Relaxed structures: Nb6Mn7

Films of Nb6Mn7 with (10-11) faces were cut to different thicknesses. Each has the bulk's composition, and bare surfaces. The in-plane lattice was held at the bulk's, and all atoms relaxed.

Nb6Mn7 (R-3m), relaxed in r2SCAN:
{"group": "R-3m", "cell": {"a": 4.836, "c": 26.818}, "sites": [["Mn", "3a", 0, 0, 0], ["Mn", "18h", 0.0043, 0.5022, 0.4069], ["Nb", "6c", 0, 0, 0.1669], ["Nb", "6c", 0, 0, 0.3495], ["Nb", "6c", 0, 0, 0.4505]]}

The (10-11) surface of Nb6Mn7 (R-3m), 4.1 Å film, relaxed in PBEsol:
13
Lattice="9.2851 0.0002 0 -1.2472 4.6479 0 0 0 16.7103" pbc="T T F"
Nb 3.373 0.905 6.664
Mn 1.348 2.853 6.797
Nb 0.559 0.15 7.106
Nb 4.202 3.619 7.693
Mn 7.444 0.778 8.207
Mn 6.833 3.053 8.207
Mn 0 2.491 8.355
Mn 2.452 1.93 8.503
Mn 1.842 4.204 8.503
Nb 5.083 1.364 9.017
Nb 0.689 0.185 9.604
Mn 7.938 2.13 9.914
Nb 5.913 4.078 10.046

The (10-11) surface of Nb6Mn7 (R-3m), 4.1 Å film, relaxed in r2SCAN:
13
Lattice="9.3648 0.0092 0 -1.2534 4.6709 0 0 0 16.7103" pbc="T T F"
Nb 3.401 0.913 6.64
Mn 1.358 2.868 6.801
Nb 0.541 0.145 7.108
Nb 4.251 3.644 7.694
Mn 7.506 0.788 8.237
Mn 6.892 3.075 8.237
Mn 0.002 2.504 8.355
Mn 2.478 1.943 8.474
Mn 1.864 4.23 8.474
Nb 5.119 1.373 9.016
Nb 0.717 0.193 9.603
Mn 8.012 2.15 9.909
Nb 5.968 4.105 10.071

The (10-11) surface of Nb6Mn7 (R-3m), 8.2 Å film, spin-polarized, relaxed in PBEsol:
26
Lattice="9.2851 0.0002 0 -1.2472 4.6479 0 0 0 20.8275" pbc="T T F"
Mn 1.58 2.915 6.561
Nb 3.483 0.935 6.767
Nb 0.679 0.182 7.097
Nb 4.237 3.628 7.689
Mn 7.523 0.823 7.993
Mn 6.924 3.053 7.993
Mn -0.08 2.47 8.34
Mn 2.264 1.868 8.685
Mn 1.647 4.164 8.685
Nb 5.083 1.364 9.032
Nb 0.416 0.112 9.822
Mn 7.675 2.059 10.132
Nb 5.899 4.074 10.227
Nb 3.386 3.4 10.601
Mn 2.857 0.767 10.695
Nb 0.831 2.714 11.006
Nb 5.45 1.462 11.795
Mn 8.269 0.958 12.142
Mn 7.638 3.31 12.142
Mn 1.327 0.356 12.487
Mn 3.01 2.003 12.834
Mn 2.361 4.421 12.834
Nb 5.049 3.846 13.138
Nb 0.568 2.644 13.73
Nb 7.05 1.892 14.061
Mn 7.705 4.559 14.267

The (10-11) surface of Nb6Mn7 (R-3m), 8.2 Å film, spin-polarized, relaxed in r2SCAN (doubtful):
26
Lattice="9.3648 0.0092 0 -1.2534 4.6709 0 0 0 20.8275" pbc="T T F"
Mn 1.691 2.957 6.319
Nb 3.65 0.979 6.619
Nb 0.978 0.263 6.892
Nb 4.11 3.606 7.637
Mn 7.56 0.761 7.709
Mn 6.925 3.126 7.709
Mn -0.018 2.499 8.228
Mn 2.305 1.858 8.709
Mn 1.672 4.216 8.709
Nb 5.07 1.36 9.051
Nb 0.398 0.107 9.717
Mn 7.701 2.066 9.978
Nb 5.891 4.084 10.161
Nb 3.481 3.438 10.667
Mn 2.925 0.785 10.85
Nb 0.863 2.735 11.11
Nb 5.556 1.491 11.777
Mn 8.32 0.993 12.119
Mn 7.7 3.306 12.119
Mn 1.279 0.343 12.599
Mn 3.066 2.09 13.119
Mn 2.447 4.396 13.119
Nb 5.262 3.916 13.19
Nb 0.283 2.579 13.936
Nb 6.975 1.872 14.209
Mn 7.682 4.565 14.508

The (10-11) surface of Nb6Mn7 (R-3m), 12.4 Å film, spin-polarized, relaxed in PBEsol:
39
Lattice="9.2851 0.0002 0 -1.2472 4.6479 0 0 0 24.9448" pbc="T T F"
Mn 1.634 2.93 6.59
Nb 3.503 0.94 6.765
Nb 0.721 0.193 7.104
Nb 4.25 3.632 7.674
Mn 7.549 0.837 7.997
Mn 6.954 3.054 7.997
Mn -0.052 2.477 8.342
Mn 2.278 1.866 8.723
Mn 1.659 4.173 8.723
Nb 5.096 1.367 9.019
Nb 0.433 0.116 9.82
Mn 7.659 2.055 10.129
Nb 5.914 4.078 10.2
Nb 3.411 3.406 10.583
Mn 2.894 0.777 10.744
Nb 0.844 2.718 11.036
Nb 5.485 1.472 11.791
Mn 8.247 0.968 12.106
Mn 7.624 3.291 12.106
Mn 1.247 0.335 12.472
Mn 2.909 2.027 12.839
Mn 2.286 4.35 12.839
Nb 5.047 3.846 13.154
Nb 0.403 2.599 13.909
Mn 7.638 4.541 14.201
Nb 7.122 1.911 14.361
Nb 4.618 1.239 14.745
Mn 2.874 3.262 14.816
Nb 2.062 0.553 15.125
Nb 5.436 3.95 15.926
Mn 8.873 1.145 16.222
Mn 8.255 3.451 16.222
Mn 1.299 2.84 16.602
Mn 3.578 2.263 16.948
Mn 2.983 4.48 16.948
Nb 6.282 1.686 17.271
Nb 1.774 0.476 17.841
Nb 7.029 4.377 18.18
Mn -0.386 2.388 18.355

The (10-11) surface of Nb6Mn7 (R-3m), 12.4 Å film, spin-polarized, relaxed in r2SCAN (doubtful):
39
Lattice="9.3648 0.0092 0 -1.2534 4.6709 0 0 0 24.9448" pbc="T T F"
Mn 1.683 2.955 6.201
Nb 3.624 0.972 6.491
Nb 0.952 0.255 6.782
Nb 4.097 3.603 7.541
Mn 7.534 0.75 7.629
Mn 6.897 3.123 7.629
Mn -0.042 2.492 8.098
Mn 2.291 1.853 8.59
Mn 1.658 4.214 8.59
Nb 5.048 1.355 8.95
Nb 0.368 0.099 9.601
Mn 7.666 2.057 9.882
Nb 5.857 4.075 10.103
Nb 3.465 3.433 10.559
Mn 2.91 0.781 10.709
Nb 0.836 2.728 10.952
Nb 5.519 1.481 11.753
Mn 8.308 0.986 12.044
Mn 7.685 3.306 12.044
Mn 1.258 0.338 12.472
Mn 2.943 2.05 12.9
Mn 2.32 4.37 12.9
Nb 5.109 3.874 13.192
Nb 0.427 2.618 13.993
Mn 7.718 4.575 14.236
Nb 7.164 1.922 14.386
Nb 4.771 1.28 14.842
Mn 2.962 3.298 15.063
Nb 2.149 0.577 15.344
Nb 5.58 4.001 15.995
Mn 8.971 1.141 16.355
Mn 8.337 3.503 16.355
Mn 1.305 2.854 16.846
Mn 3.731 2.233 17.316
Mn 3.094 4.606 17.316
Nb 6.531 1.752 17.403
Nb 1.565 0.42 18.163
Nb 7.004 4.383 18.454
Mn -0.42 2.391 18.744
